Relaxed structures: Fm-3m Al(100) on I4/mcm TlInTe2(211)

20 cells of Al(100) on 2 of TlInTe2(211), with [03-1] along [11-3]; the film is strained by +0.1% and −1.5% in the plane and +0.9% along its normal. The learned potential PET-MAD placed the film on the substrate, for up to three pairs of terminations. DFT then relaxed up to 6 Å on each side of the interface, with the rest of the substrate held and the rest of the film rigid, and the same atoms of each slab alone.

The interface (Al120In28Te56Tl28), relaxed in r2SCAN+rVV10:
232
Lattice="5.5734 11.0895 0 -8.4961 11.0895 0 0 0 48" pbc="T T F"
Tl -1.837 10.314 6.855
Te -5.624 15.537 6.918
Te 1.411 15.537 6.918
Tl -3.299 21.403 6.855
Te -0.212 7.423 7.307
Te -5.548 10.788 7.336
Te 1.487 10.788 7.336
Te -1.674 18.513 7.307
In -1.547 5.115 7.518
In -3.008 16.204 7.518
Te -0.402 2.616 8.078
Te -1.863 13.706 8.078
In -4.651 13.283 8.273
In 2.384 13.283 8.273
Tl -4.056 7.824 8.377
Tl 2.979 7.824 8.377
Tl 1.361 5.106 9.978
In -6.428 10.7 10.025
In 0.607 10.7 10.025
Tl -0.1 16.195 9.978
Te -2.193 10.346 10.265
Te 4.842 10.346 10.265
Te -2.193 5.615 10.702
Te -3.654 16.705 10.702
Te -5.51 13.178 10.982
Te 1.525 13.178 10.982
Te -5.502 8.445 11.449
Te 1.533 8.445 11.449
Tl -0.532 2.538 11.684
In -1.263 8.083 11.684
Tl -1.994 13.628 11.684
In -2.724 19.173 11.684
In -3.121 5.481 13.372
Tl -3.852 11.026 13.372
Tl 3.183 11.026 13.372
In -4.582 16.571 13.372
Te 1.118 5.119 13.607
Te -0.344 16.208 13.607
Te -7.369 11.483 14.077
Te -0.334 11.483 14.077
Te -2.192 7.967 14.354
Te -3.653 19.056 14.354
Te -2.183 3.242 14.824
Te -3.644 14.331 14.824
Tl -5.709 8.424 15.059
Tl 1.325 8.424 15.059
In -6.44 13.969 15.059
In 0.595 13.969 15.059
Tl -0.532 5.822 16.747
In -8.298 11.367 16.747
In -1.263 11.367 16.747
Tl -1.994 16.912 16.747
Te -4.059 11.005 16.982
Te 2.975 11.005 16.982
Te -4.05 6.28 17.452
Te 2.985 6.28 17.452
Te 1.127 2.763 17.729
Te -0.334 13.853 17.729
Te -0.325 9.128 18.2
Te -1.786 20.217 18.2
Tl -2.39 3.22 18.435
In -3.121 8.765 18.435
In 3.914 8.765 18.435
Tl -3.852 14.31 18.435
In 2.056 6.163 20.122
Tl -5.709 11.708 20.122
Tl 1.325 11.708 20.122
In 0.595 17.253 20.122
Te -0.74 5.801 20.358
Te -2.202 16.891 20.358
Te -0.731 1.076 20.828
Te -2.192 12.166 20.828
Te -4.05 8.649 21.105
Te 2.985 8.649 21.105
Te -5.502 15.014 21.575
Te 1.533 15.014 21.575
In 0.198 3.562 21.81
Tl -0.532 9.106 21.81
In -1.263 14.651 21.81
Tl -1.994 20.196 21.81
Tl -2.39 6.505 23.498
In -3.121 12.049 23.498
In 3.914 12.049 23.498
Tl -3.852 17.594 23.498
Te -5.912 11.689 23.763
Te 1.115 11.699 23.761
Te 1.165 6.948 24.122
Te -0.294 18.034 24.149
Te -0.692 3.416 24.505
Te -2.164 14.506 24.499
Te -2.184 9.795 24.917
Te 4.865 9.838 24.959
In 2.068 9.428 25.123
Tl 1.372 14.86 25.129
In -4.998 9.435 25.173
Tl -5.725 14.759 25.216
In 0.192 6.802 26.752
In -1.275 17.85 26.784
Te -2.592 6.369 26.998
Tl -0.74 12.277 27.031
Te -4.049 17.445 26.957
Te 1.085 9.285 27.821
Tl -7.627 12.297 27.774
Te -5.889 9.199 27.88
Te -4.19 12.696 27.925
Te -0.326 15.556 28.148
Te 1.216 4.656 28.292
Tl 4.383 9.296 28.252
Tl -2.518 9.368 28.267
Te 2.73 12.739 28.29
In -1.707 4.24 28.631
In -3.228 15.261 28.658
Al -4.295 12.385 30.731
Al 0.863 5.808 30.941
Al 1.827 13.519 30.892
Al 0.204 15.798 30.907
Al -3.153 6.378 31.036
Al -4.847 8.545 30.993
Al 1.351 9.655 30.955
Al 3.599 11.328 30.96
Al -0.395 11.848 31.025
Al 0.289 1.865 31.064
Al 3.071 7.453 31.08
Al -0.874 7.96 31.069
Al -2.604 10.2 31.128
Al -6.541 10.76 31.057
Al -2.037 14.05 31.136
Al -5.992 14.608 31.086
Al -3.767 16.328 31.123
Al -1.528 18.024 31.086
Al -3.201 20.204 31.123
Al -1.44 4.157 31.274
Al 2.76 5.507 33.049
Al 1.083 7.723 33.049
Al -4.568 10.514 33.038
Al 1.613 11.601 32.986
Al 3.838 13.231 33.007
Al -0.069 13.813 33.039
Al -4.019 14.346 33.041
Al 2.119 15.489 33.042
Al -1.754 16.031 33.025
Al 0.56 3.837 33.05
Al -1.156 6.092 33.089
Al -2.878 8.276 33.072
Al 3.314 9.4 33.057
Al -0.602 9.933 33.053
Al -2.33 12.142 33.068
Al -6.252 12.694 33.058
Al 0.466 17.698 33.05
Al -3.473 18.261 33.103
Al -1.215 19.92 33.079
Al -2.935 22.142 33.078
Al -1.448 4.109 35.046
Al 1.891 13.534 35.031
Al 0.269 1.907 35.057
Al 0.811 5.781 35.05
Al -3.14 6.32 35.067
Al 3.043 7.445 35.075
Al -0.891 8.009 35.081
Al -4.832 8.558 35.061
Al 1.352 9.67 35.054
Al -2.592 10.216 35.067
Al -6.531 10.774 35.073
Al 3.588 11.332 35.051
Al -0.35 11.89 35.061
Al -4.287 12.429 35.056
Al -2.033 14.098 35.053
Al -5.992 14.652 35.066
Al 0.189 15.759 35.056
Al -3.749 16.297 35.055
Al -1.499 17.975 35.073
Al -3.204 20.196 35.069
Al 0.535 3.84 37.065
Al -1.164 6.058 37.065
Al 1.079 7.721 37.065
Al -2.863 8.276 37.065
Al 3.322 9.385 37.065
Al -0.62 9.939 37.065
Al -4.562 10.494 37.065
Al 1.623 11.603 37.065
Al -2.319 12.157 37.065
Al -6.262 12.712 37.065
Al 3.866 13.266 37.065
Al -0.076 13.821 37.065
Al -4.019 14.375 37.065
Al 2.166 15.484 37.065
Al -1.776 16.038 37.065
Al -5.718 16.593 37.065
Al 0.467 17.702 37.065
Al -3.475 18.256 37.065
Al -1.232 19.92 37.065
Al -2.931 22.138 37.065
Al 0.262 1.898 39.089
Al -1.438 4.116 39.089
Al 0.805 5.78 39.089
Al -3.137 6.334 39.089
Al 3.049 7.443 39.089
Al -0.894 7.998 39.089
Al -4.836 8.552 39.089
Al 1.349 9.661 39.089
Al -2.593 10.216 39.089
Al -6.535 10.77 39.089
Al 3.592 11.324 39.089
Al -0.35 11.879 39.089
Al -4.292 12.434 39.089
Al 1.893 13.542 39.089
Al -2.049 14.097 39.089
Al -5.991 14.651 39.089
Al 0.194 15.76 39.089
Al -3.748 16.315 39.089
Al -1.505 17.978 39.089
Al -3.205 20.196 39.089
Al 0.535 3.838 41.129
Al -1.164 6.056 41.129
Al 1.079 7.719 41.129
Al -2.863 8.274 41.129
Al 3.322 9.383 41.129
Al -0.62 9.937 41.129
Al -4.562 10.492 41.129
Al 1.623 11.601 41.129
Al -2.32 12.155 41.129
Al -6.262 12.709 41.129
Al 3.866 13.264 41.129
Al -0.077 13.818 41.129
Al -4.019 14.373 41.129
Al 2.166 15.482 41.129
Al -1.776 16.036 41.129
Al -5.718 16.591 41.129
Al 0.467 17.7 41.129
Al -3.475 18.254 41.129
Al -1.232 19.918 41.129
Al -2.931 22.135 41.129

The strained slab of Fm-3m Al(100) alone (Al120), relaxed in r2SCAN+rVV10:
120
Lattice="5.5734 11.0895 0 -8.4961 11.0895 0 0 0 24" pbc="T T F"
Al 0.267 1.893 7.006
Al -1.433 4.111 7.006
Al 0.81 5.774 7.006
Al -3.132 6.329 7.006
Al 3.053 7.438 7.006
Al -0.889 7.992 7.006
Al -4.831 8.547 7.006
Al 1.354 9.656 7.006
Al -2.588 10.21 7.006
Al -6.53 10.765 7.006
Al 3.597 11.319 7.006
Al -0.345 11.874 7.006
Al -4.287 12.428 7.006
Al 1.898 13.537 7.006
Al -2.044 14.092 7.006
Al -5.987 14.646 7.006
Al 0.199 15.755 7.006
Al -3.744 16.309 7.006
Al -1.501 17.973 7.006
Al -3.2 20.191 7.006
Al 0.538 3.834 9.023
Al -1.161 6.052 9.023
Al 1.082 7.715 9.023
Al -2.86 8.27 9.023
Al 3.325 9.379 9.023
Al -0.617 9.933 9.023
Al -4.559 10.487 9.023
Al 1.626 11.596 9.023
Al -2.316 12.151 9.023
Al -6.258 12.705 9.023
Al 3.869 13.26 9.023
Al -0.073 13.814 9.023
Al -4.015 14.369 9.023
Al 2.17 15.478 9.023
Al -1.772 16.032 9.023
Al -5.715 16.587 9.023
Al 0.471 17.696 9.023
Al -3.472 18.25 9.023
Al -1.229 19.914 9.023
Al -2.928 22.131 9.023
Al 0.267 1.893 11.022
Al -1.433 4.111 11.022
Al 0.81 5.775 11.022
Al -3.132 6.329 11.022
Al 3.053 7.438 11.022
Al -0.889 7.992 11.022
Al -4.831 8.547 11.022
Al 1.354 9.656 11.022
Al -2.588 10.21 11.022
Al -6.53 10.765 11.022
Al 3.597 11.319 11.022
Al -0.345 11.874 11.022
Al -4.287 12.428 11.022
Al 1.898 13.537 11.022
Al -2.044 14.092 11.022
Al -5.987 14.646 11.022
Al 0.199 15.755 11.022
Al -3.744 16.31 11.022
Al -1.501 17.973 11.022
Al -3.2 20.191 11.022
Al 0.538 3.834 13.014
Al -1.161 6.052 13.014
Al 1.082 7.715 13.014
Al -2.86 8.27 13.014
Al 3.325 9.379 13.014
Al -0.617 9.933 13.014
Al -4.559 10.488 13.014
Al 1.626 11.597 13.014
Al -2.316 12.151 13.014
Al -6.258 12.706 13.014
Al 3.869 13.26 13.014
Al -0.073 13.815 13.014
Al -4.016 14.369 13.014
Al 2.17 15.478 13.014
Al -1.773 16.033 13.014
Al -5.715 16.587 13.014
Al 0.471 17.696 13.014
Al -3.472 18.25 13.014
Al -1.229 19.914 13.014
Al -2.928 22.132 13.014
Al 0.265 1.892 15.039
Al -1.434 4.11 15.039
Al 0.809 5.774 15.039
Al -3.134 6.328 15.039
Al 3.052 7.437 15.039
Al -0.89 7.992 15.039
Al -4.833 8.546 15.039
Al 1.352 9.655 15.039
Al -2.59 10.21 15.039
Al -6.532 10.764 15.039
Al 3.595 11.319 15.039
Al -0.347 11.873 15.039
Al -4.289 12.428 15.039
Al 1.896 13.536 15.039
Al -2.046 14.091 15.039
Al -5.988 14.646 15.039
Al 0.197 15.754 15.039
Al -3.745 16.309 15.039
Al -1.502 17.972 15.039
Al -3.201 20.19 15.039
Al 0.538 3.832 17.079
Al -1.161 6.05 17.079
Al 1.082 7.713 17.079
Al -2.86 8.268 17.079
Al 3.325 9.377 17.079
Al -0.617 9.931 17.079
Al -4.559 10.486 17.079
Al 1.626 11.595 17.079
Al -2.316 12.149 17.079
Al -6.259 12.704 17.079
Al 3.869 13.258 17.079
Al -0.073 13.812 17.079
Al -4.016 14.367 17.079
Al 2.17 15.476 17.079
Al -1.773 16.03 17.079
Al -5.715 16.585 17.079
Al 0.47 17.694 17.079
Al -3.472 18.248 17.079
Al -1.229 19.912 17.079
Al -2.928 22.13 17.079
